Relaxed structures: amorphous Ge49In19Te32

A learned potential made each cell by melting and quenching, and DFT then relaxed it at 0 K.

A cell of the glass, with its volume free (Ge47In18Te31), relaxed in r2SCAN+rVV10:
96
Lattice="13.9762 0 0 0 13.9762 0 0 0 13.9762" pbc="T T T"
Ge 13.946 8.317 0.007
Ge 13.237 5.878 0.098
Ge 8.836 5.189 0.271
Te 1.606 1.555 0.371
Te 6.737 1.68 0.438
In 9.806 2.727 0.832
Ge 2.336 8.644 0.75
Te 10.815 13.967 0.854
Ge 0.361 11.918 1.194
Ge 10.401 10.518 1.25
Ge 4.559 4.98 1.535
Ge 7.146 8.233 1.479
Ge 12.815 9.978 1.478
Ge 8.765 12.45 1.618
Ge 6.884 5.795 1.677
Te 10.706 6.375 1.763
Ge 4.713 11.405 2.005
Ge 2.349 10.734 2.108
Ge 0.8 5.499 2.179
Ge 2.94 6.732 2.159
Ge 9.418 8.566 2.325
Ge 13.645 0.058 2.373
In 5.703 1.532 3.105
Ge 5.78 9.445 3.078
In 1.099 3.004 3.2
Te 11.682 3.054 3.253
Te 2.29 0.229 3.448
Te 4.016 3.628 3.818
Ge 13.224 9.029 3.762
Ge 5.495 12.981 3.802
Ge 7.432 5.416 4.034
Ge 13.64 6.617 4.037
Ge 4.104 7.893 4.027
Te 8.012 2.812 4.271
Ge 1.39 10.161 4.334
Te 12.288 12.681 4.462
Te 8.108 12.469 4.592
Ge 9.373 8.647 4.75
Ge 7.272 9.887 5.083
In 11.715 5.196 5.162
Ge 9.342 6.271 5.259
In 11.75 1.302 5.499
Te 5.631 6.495 5.638
Ge 0.667 12.125 5.639
Ge 2.721 8.797 5.902
Te 11.635 9.367 5.857
Te 4.366 12.202 6.028
Te 0.375 2.354 6.134
Ge 2.007 0.206 6.165
Te 1.25 6.552 6.157
In 3.26 3.527 7.013
In 7.94 3.048 7.104
In 5.642 9.748 7.214
In 7.591 13.183 7.368
Te 8.365 5.78 7.707
Te 9.968 1.183 7.763
Te 5.72 1.479 7.835
Te 12.29 4.509 7.95
Te 0.268 10.767 7.91
In 12.711 13.374 8.306
In 13.249 7.268 8.368
In 2.986 9.72 8.636
Te 3.95 5.969 8.759
Te 10.399 11.128 8.799
Ge 1.764 13.779 8.75
Ge 7.917 11.65 9.569
Te 3.93 12.455 9.693
Te 2.336 2.236 9.805
Ge 6.556 9.527 9.84
In 10.203 4.601 9.862
Ge 1.536 6.276 9.897
In 6.466 6.634 10.068
In 11.947 9.206 10.307
Ge 6.373 1.396 10.456
Ge 2.104 8.487 10.813
Te 7.503 3.714 10.965
Ge 7.935 13.524 11.168
Te 13.322 13.446 11.318
Te 10.984 6.773 11.583
Ge 4.132 1.524 11.684
In 10.491 0.124 11.877
Ge 0.171 9.604 11.852
In 0.207 2.293 11.977
Te 11.354 2.916 12.055
Ge 8.345 6.606 12.135
Ge 5.579 9.972 12.136
Te 1.281 5.024 12.308
Ge 3.247 13.103 12.324
Te 5.049 6.254 12.663
Ge 3.714 8.494 12.651
Te 9.773 10.339 12.691
Ge 0.917 11.859 12.744
Ge 7.569 8.831 13.077
In 3.65 3.542 13.426
Ge 5.154 11.97 13.534
Ge 7.322 13.153 13.557

A cell of the glass, with its volume free (Ge51In20Te33), relaxed in r2SCAN+rVV10:
104
Lattice="14.3804 0 0 0 14.3804 0 0 0 14.3804" pbc="T T T"
Ge 13.358 9.063 0.01
Ge 12.455 5.298 0.342
In 2.003 6.684 0.368
Te 1.289 0.1 0.468
Ge 5.579 10.228 0.492
Te 9.058 12.279 0.547
Te 5.851 6.923 0.603
Te 1.218 10.649 0.624
Te 9.908 5.893 0.692
Ge 12.624 2.991 1.219
Ge 0.728 2.599 1.291
In 4.193 0.221 1.541
In 13.548 12.508 1.606
In 7.073 0.859 1.7
Te 13.857 7.054 1.796
Ge 7.152 3.574 2.066
In 8.599 8.614 2.206
Te 10.035 0.694 2.377
Ge 3.843 6.234 2.39
Ge 9.295 4.489 2.901
Te 11.583 10.522 3.05
Ge 9.01 11.41 3.195
Ge 11.136 2.871 3.263
In 2.207 10.42 3.286
In 2.364 2.278 3.384
Ge 5.42 4.602 3.508
Te 4.362 8.644 3.514
Ge 6.091 12.236 3.551
Te 3.42 12.838 4.054
Te 13.576 13.926 4.122
Ge 1.96 5.204 4.283
Ge 9.311 13.612 4.471
Te 6.875 0.273 4.699
Ge 4.663 2.571 4.733
Te 13.718 5.087 4.953
Te 9.842 7.94 4.988
Te 0.304 9.413 5.145
Ge 8.926 5.495 5.194
Ge 6.454 5.979 5.248
In 12.768 11.52 5.409
Ge 1.026 0.991 5.461
Ge 11.356 2.394 5.726
In 7.009 8.544 5.693
In 2.73 7.442 5.85
Te 7.021 11.308 5.921
Ge 13.741 2.709 6.18
Te 2.986 3.957 6.412
Ge 10.483 0.18 6.483
Ge 10.181 4.245 6.943
Ge 12.894 7.075 6.917
In 4.237 12.502 7.102
Ge 5.009 5.715 7.329
Ge 11.882 12.74 7.549
Ge 1.511 13.878 7.499
Te 3.832 9.576 7.563
Ge 1.185 10.014 7.769
Te 4.85 1.339 7.857
In 10.435 8.387 8.184
Ge 6.144 3.721 8.349
Ge 8.974 0.867 8.379
Ge 11.98 5.243 8.365
Te 0.78 7.323 8.4
Te 7.554 7.391 8.388
Ge 13.563 3.344 8.524
Ge 8.601 3.306 8.574
Te 9.785 11.448 8.559
Ge 13.839 13.508 8.938
Ge 2.357 1.409 9.001
In 6.774 0.102 9.617
Ge 1.429 3.749 9.567
In 3.315 5.831 9.588
Ge 12.849 1.259 9.734
In 12.925 9.457 9.884
Te 6.03 11.807 9.9
Ge 10.549 0.547 10.216
Ge 11.224 5.566 10.723
Te 5.235 3.794 10.829
Ge 9.217 4.083 10.885
Ge 0.171 11.951 10.899
Ge 9.936 12.63 10.932
In 3.231 11.756 11.001
In 6.73 7.678 11.06
Te 3.902 8.312 11.169
Te 10.407 7.965 11.272
Te 3.059 0.52 11.366
Ge 0.6 3.707 11.925
Ge 7.221 5.166 11.904
Ge 13.581 1.704 12.019
Ge 9.778 1.993 12.036
Te 12.013 11.6 12.147
Te 0.076 7.792 12.223
Ge 13.196 5.439 12.306
In 7.51 12.424 12.33
Ge 0.663 14.12 12.269
Te 7.317 1.043 12.452
Te 7.534 9.554 12.992
Ge 11.696 1.667 13.641
Te 4.699 12.491 13.673
Ge 3.878 8.474 13.874
Ge 1.863 4.108 14.006
Te 4.242 3.003 14.211
Ge 6.479 4.488 14.207
In 10.398 9.376 14.217
In 11.566 13.519 14.375

A cell of the glass, with its volume free (Ge47In18Te31), relaxed in r2SCAN+rVV10:
96
Lattice="13.9453 0 0 0 13.9453 0 0 0 13.9453" pbc="T T T"
Ge 11.173 8.805 0.093
In 0.684 6.828 0.32
Ge 9.236 10.372 0.305
Ge 1.077 10.187 0.405
Ge 5.76 12.228 0.386
In 4.529 5.419 0.464
Te 6.35 2.688 0.603
In 3.581 1.802 0.75
Ge 7.283 0.197 1.033
Ge 3.378 9.311 1.044
Ge 13.3 2.734 1.255
Te 1.875 3.992 1.283
In 9.65 4.685 1.342
Te 10.361 1.955 1.69
Ge 12.093 12.512 1.827
Ge 2.104 13.791 1.781
Ge 13.712 0.453 2.213
Ge 12.24 8.235 2.323
Ge 13.387 10.463 2.285
Ge 4.596 11.071 2.27
In 6.097 7.578 2.423
Ge 8.849 10.511 2.749
Te 3.065 7.542 3.014
Ge 8.673 0.534 3.163
Te 7.622 5.084 3.336
Ge 10.181 12.516 3.395
Ge 2.819 12.181 3.52
Ge 10.326 8.832 3.813
Ge 6.564 10.78 3.767
Te 11.535 4.837 3.949
Te 4.562 1.877 4.178
Ge 0.752 11.056 4.24
Ge 4.137 4.638 4.317
In 13.775 6.713 4.421
Ge 9.509 6.57 4.54
Te 13.616 0.976 4.803
Te 6.507 8.52 5.157
In 1.541 8.838 5.339
Ge 6.238 12.832 5.252
Te 1.587 4.36 5.41
Ge 8.456 1.44 5.507
Ge 10.995 12.24 5.67
Ge 13.437 12.486 5.857
Ge 10.599 9.853 6.037
In 10.163 3.436 6.127
Te 3.677 12.317 6.06
Ge 6.187 2.247 6.222
In 2.38 1.258 6.4
Te 5.804 4.892 6.556
Ge 9.401 13.637 6.985
Te 9.291 6.041 7.124
Te 12.826 9.064 7.127
In 4.918 9.673 7.438
In 12.438 6.051 7.506
Ge 8.647 9.267 7.47
Te 7.477 11.85 7.465
Te 2.495 7.972 7.849
Ge 1.449 5.064 7.978
Te 11.989 2.331 8.084
Ge 13.806 11.593 8.251
Te 5.109 1.301 8.433
In 3.873 3.957 8.55
Ge 0.725 2.564 8.816
In 10.204 0.187 9.487
Te 1.089 13.851 9.514
Ge 11.665 11.91 9.567
Te 8.379 3.634 9.733
Te 6.479 8.248 9.71
Te 9.992 9.898 9.875
Ge 11.275 7.253 10.024
In 1.645 10.126 10.068
In 11.418 4.377 10.243
Te 4.468 11.512 10.3
In 7.028 5.76 10.83
Ge 7.156 10.814 10.772
Te 13.712 7.752 11.049
Te 7.839 13.618 11.215
Te 0.474 3.676 11.273
Te 4.377 4.849 11.33
In 3.903 7.999 11.255
In 6.355 2.252 11.422
Te 10.92 1.835 11.798
Te 3.638 1.194 11.864
Ge 12.387 11.877 11.888
Ge 0.264 13.497 12.068
Ge 10.617 6.991 12.481
Ge 4.009 12.644 12.614
Ge 13.423 1.774 12.812
Ge 13.141 9.689 12.772
Ge 6.927 10.295 13.251
Te 8.18 6.413 13.364
Ge 9.298 0.288 13.456
Te 11.988 5.115 13.707
Ge 5.394 8.299 13.75
Ge 10.754 12.282 13.706
Ge 1.816 12.433 13.672

A cell of the glass, with its volume free (Ge51In20Te33), relaxed in r2SCAN+rVV10:
104
Lattice="14.3782 0 0 0 14.3782 0 0 0 14.3782" pbc="T T T"
Ge 4.999 3.745 0.063
Ge 10.61 11.331 0.075
Ge 10.843 5.218 0.211
Ge 8.402 5.721 0.503
In 0.224 10.53 0.453
Te 6.163 12.528 1.213
Te 12.194 1.485 1.29
Ge 4.388 0.099 1.392
Te 2.148 12.783 1.377
In 0.687 0.966 1.536
Te 14.044 7.25 1.553
Ge 0.113 4.712 1.738
In 8.596 9.849 1.765
Ge 12.157 4.016 1.957
Ge 3.982 7.843 2.183
Ge 5.284 3.905 2.53
In 10.595 12.594 2.637
Ge 7.517 4.905 2.695
Te 12.609 10.331 2.887
Te 8.93 2.734 3.016
Te 10.036 7.45 3.121
Te 6.115 8.925 3.119
In 8.074 14.164 3.198
Te 2.051 9.301 3.259
Ge 4.631 1.603 3.369
Ge 3.702 5.673 3.352
Ge 2.176 1.939 3.489
Ge 1.649 4.337 3.638
Ge 2.607 11.866 3.927
Ge 5.2 12.207 4.179
Te 12.599 14.107 4.28
In 11.406 4.853 4.368
Ge 7.973 6.599 4.562
In 14.291 11.86 4.614
Te 8.904 11.107 4.76
Ge 5.112 0.064 5.335
In 11.307 9.019 5.259
In 6.976 3.464 5.522
Te 13.274 6.849 5.463
Te 4.185 6.604 5.791
In 1.204 1.394 5.905
Ge 1.982 8.272 5.944
Ge 5.849 10.785 6.156
Te 7.523 0.554 6.314
Te 1.216 4.283 6.275
Te 9.399 5.132 6.363
In 6.724 8.198 6.39
Te 11.751 2.664 6.563
Ge 11.601 13.328 6.703
Te 12.975 10.883 7.033
In 4.169 3.623 7.109
Te 3.232 10.625 7.066
Ge 13.406 0.678 7.319
Te 3.533 0.5 7.447
Ge 9.506 11.307 7.45
Te 9.599 8.541 7.664
In 13.037 5.047 7.773
In 1.162 12.852 8.004
Te 6.914 12.054 8.323
Te 1.179 7.773 8.879
Te 6.973 3.698 8.971
Ge 5.712 8.112 8.963
In 10.171 3.395 9.186
Ge 3.419 9.115 9.243
In 6.751 0.805 9.325
In 11.678 7.062 9.378
Te 9.645 0.341 9.686
In 11.09 11.514 9.777
Te 13.602 1.229 9.937
In 0.23 3.964 9.933
Te 3.088 3.433 10.092
Ge 6.765 10.067 10.061
In 13.513 12.712 10.751
Ge 9.664 6.064 10.926
Te 12.901 9.373 10.902
Ge 5.581 6.824 11.04
Ge 8.996 10.333 11.019
Te 2.076 12.744 10.974
Ge 7.322 5.129 11.12
Ge 3.419 5.711 11.304
Ge 1.373 7.104 11.448
Ge 3.074 10.385 11.388
Ge 5.798 0.441 11.993
Ge 13.956 5.534 12.144
Ge 5.434 10.568 12.053
Ge 9.847 0.113 12.295
Te 10.755 3.883 12.316
Ge 9.439 8.204 12.269
Ge 8.905 12.139 12.739
Ge 12.204 1.143 12.856
Ge 1.793 9.002 13.005
Ge 6.481 12.595 12.974
Ge 5.742 8.311 13.05
Ge 11.547 9.085 13.187
Te 1.542 1.763 13.255
Ge 7.209 4.094 13.378
Te 7.784 1.467 13.553
Te 12.843 12.864 13.575
Ge 4.225 1.507 13.708
Ge 3.347 5.34 13.704
Ge 12.535 6.886 13.829
Ge 1.093 4.391 13.876
Ge 3.621 7.734 14.174
Ge 7.921 8.063 14.171

A cell of the glass, with its volume free (Ge47In18Te31), relaxed in r2SCAN+rVV10:
96
Lattice="13.986 0 0 0 13.986 0 0 0 13.986" pbc="T T T"
In 2.548 2.457 0.113
Te 1.27 9.115 0.056
In 11.853 2.416 0.474
Te 13.017 5.089 0.511
Te 2.793 5.541 0.89
In 11.351 7.038 1.727
Te 13.794 0.787 1.751
Te 5.395 2.499 1.806
Ge 13.768 10.72 1.816
Te 4.136 12.916 1.935
Ge 12.134 12.695 1.964
In 9.445 13.402 2.015
Te 8.551 6.529 2.205
Te 8.46 10.542 2.328
In 8.017 3.636 2.353
Ge 0.845 5.118 2.562
Ge 4.784 5.152 2.679
Te 10.344 2.127 2.863
Te 5.001 8.42 2.903
Ge 12.876 8.769 3.008
In 2.032 11.482 2.999
In 5.952 11.366 3.528
Ge 2.609 8.967 3.806
Ge 1.393 3.038 3.877
Ge 0.747 7.313 3.887
In 3.801 1.293 3.957
Te 7.467 0.002 4.257
Ge 12.558 12.38 4.464
Te 11.611 5.434 4.558
In 7.196 7.026 4.678
Ge 11.814 10.022 4.802
Ge 9.404 10.457 4.779
Te 3.316 4.639 4.972
Ge 0.909 12.754 5.1
Te 7.168 4.167 5.23
Ge 13.34 3.428 5.429
Ge 9.754 4.147 5.906
Ge 9.02 12.689 5.876
Ge 5.013 11.181 5.978
Ge 3.15 9.568 6.1
Ge 11.324 2.131 6.216
Ge 8.165 8.927 6.227
Ge 11.271 13.617 6.151
Ge 0.363 7.071 6.361
In 3.964 13.643 6.399
Te 0.853 0.999 6.633
Ge 12.3 8.579 6.733
Ge 1.226 10.971 6.761
Ge 13.892 4.872 7.366
Ge 10.031 7.975 7.545
Ge 2.534 7.729 7.569
Ge 6.682 10.383 7.576
Ge 9.875 5.544 7.894
Te 5.378 1.594 8.025
Ge 13.195 10.419 8.021
Ge 8.025 12.375 8.124
Te 4.74 6.223 8.23
Ge 12.024 12.566 8.322
Te 2.446 12.276 8.669
Te 11.758 2.281 8.864
Ge 11.987 4.954 8.929
Ge 0.199 13.76 8.911
In 1.574 4.114 9.283
In 5.932 8.634 9.365
Te 7.967 4.65 9.46
Ge 9.975 11.714 9.532
Ge 6.97 0.093 9.658
Ge 3.373 2.149 9.724
Ge 10.132 9.197 9.656
Ge 1.891 8.402 9.824
In 9.05 1.902 9.877
Ge 13.813 9.616 10.215
Ge 1.467 0.838 10.749
Ge 8.143 8.39 10.752
Ge 11.986 8.134 10.902
Te 3.847 9.695 10.943
In 4.716 12.733 11.026
In 4.541 5.578 11.112
Ge 12.153 5.678 11.308
Te 1.755 6.246 11.296
Te 0.292 2.88 11.743
In 9.477 5.858 11.68
Te 4.819 2.83 11.784
Ge 9.697 12.046 11.991
In 0.254 11.205 12.22
Ge 10.005 2.086 12.496
Ge 8.068 10.182 12.466
Te 12.069 12.969 12.654
Te 2.189 13.235 12.705
Te 8.402 0.044 13.285
Te 8.196 3.846 13.345
Te 5.845 6.768 13.299
Ge 8.714 7.969 13.429
Te 11.461 8.946 13.392
Te 5.942 11.316 13.526
In 4.208 9.011 13.864

A cell of the glass, with its volume free (Ge51In20Te33), relaxed in r2SCAN+rVV10:
104
Lattice="14.4151 0 0 0 14.4151 0 0 0 14.4151" pbc="T T T"
Ge 8.244 2.124 0.002
Ge 11.796 13.621 0.109
Te 1.794 14.039 0.231
Ge 10.099 10.195 0.361
Ge 9.535 12.661 0.363
Te 0.929 8.347 0.483
Ge 0.878 11.421 0.641
Te 11.985 7.071 0.761
Ge 8.036 8.896 1.071
Ge 11.75 1.4 1.2
Ge 0.065 5.929 1.298
Te 5.781 10.318 1.455
Ge 13.069 12.166 1.627
Ge 13.891 2.522 1.847
Ge 5.444 0.476 2.007
In 3.335 8.62 2.048
Ge 7.038 2.407 2.12
Ge 5.967 4.611 2.133
Te 3.362 3.935 2.423
Ge 11.589 10.364 2.439
Ge 1.137 0.775 2.476
Ge 9.076 13.155 2.699
Te 10.224 4.856 2.892
Ge 10.27 0.853 3.135
Ge 3.438 1.359 3.164
In 13.969 9.273 3.213
Ge 8.27 7.881 3.309
Te 2.103 10.932 3.279
Ge 6.728 13.352 3.421
Ge 10.744 7.413 3.535
In 13.917 13.491 3.745
In 12.827 4.164 3.88
Ge 6.408 6.31 3.888
Te 0.145 6.492 3.961
Ge 5.823 11.143 4.012
Ge 8.41 2.091 4.135
Ge 3.977 6.945 4.092
Ge 10.01 11.341 4.067
Ge 7.994 9.999 4.589
Ge 7.147 0.412 5.333
Te 11.854 0.456 5.251
Ge 3.211 0.808 5.553
In 9.318 3.95 5.719
Te 1.365 2.76 5.933
Te 4.208 8.903 5.887
In 3.718 12.215 5.873
In 2.94 5.199 5.987
Ge 14.246 10.106 5.979
Ge 10.388 12.73 6.033
Ge 7.177 5.483 6.105
In 10.625 7.045 6.3
Te 0.56 12.678 6.287
Ge 5.337 1.728 6.427
Te 11.996 4.213 6.628
Ge 5.271 4.167 6.895
Ge 1.814 8.943 7.083
Ge 8.37 13.687 7.136
Te 8.385 9.732 7.206
In 6.495 7.665 7.412
Te 1.037 6.533 7.725
In 6.124 12.041 7.927
Te 9.538 1.575 7.97
Ge 11.406 12.092 8.154
Te 12.82 9.877 8.275
Ge 2.09 1.816 8.567
In 13.47 13.672 8.671
Te 5.325 0.669 8.858
In 11.44 7.161 9.08
Te 2.804 10.139 9.184
Ge 5.053 4.464 9.377
Te 13.949 1.909 9.498
Ge 7.644 1.468 9.731
Te 4.907 7.134 9.722
Te 8.664 5.604 9.817
In 0.619 11.717 9.935
Te 2.618 3.918 10.174
Ge 7.063 3.694 10.6
In 10.36 12.455 10.566
In 1.835 7.404 10.665
Te 9.762 9.112 10.822
Te 2.63 13.734 10.885
Te 6.494 11.566 10.985
Ge 8.779 0.023 11.376
Te 13.031 6.527 11.399
Te 10.819 1.729 11.622
In 5.625 8.985 11.989
Ge 9.074 6.841 12.139
In 0.212 0.5 12.157
Ge 12.471 13.307 12.17
Ge 4.41 12.463 12.407
Te 13.831 10.963 12.493
Te 4.65 1.868 12.647
In 11.831 8.977 12.919
Ge 6.757 3.473 13.007
In 11.065 5.316 13.126
Te 3.288 10.21 13.054
Te 3.615 6.138 13.505
Te 14.395 3.099 13.563
Ge 7.205 7.555 13.556
Ge 7.936 14.189 13.634
Ge 10.538 2.838 13.994
In 2.734 3.51 14.041
Ge 5.476 14.112 14.049
Ge 6.014 5.492 14.231
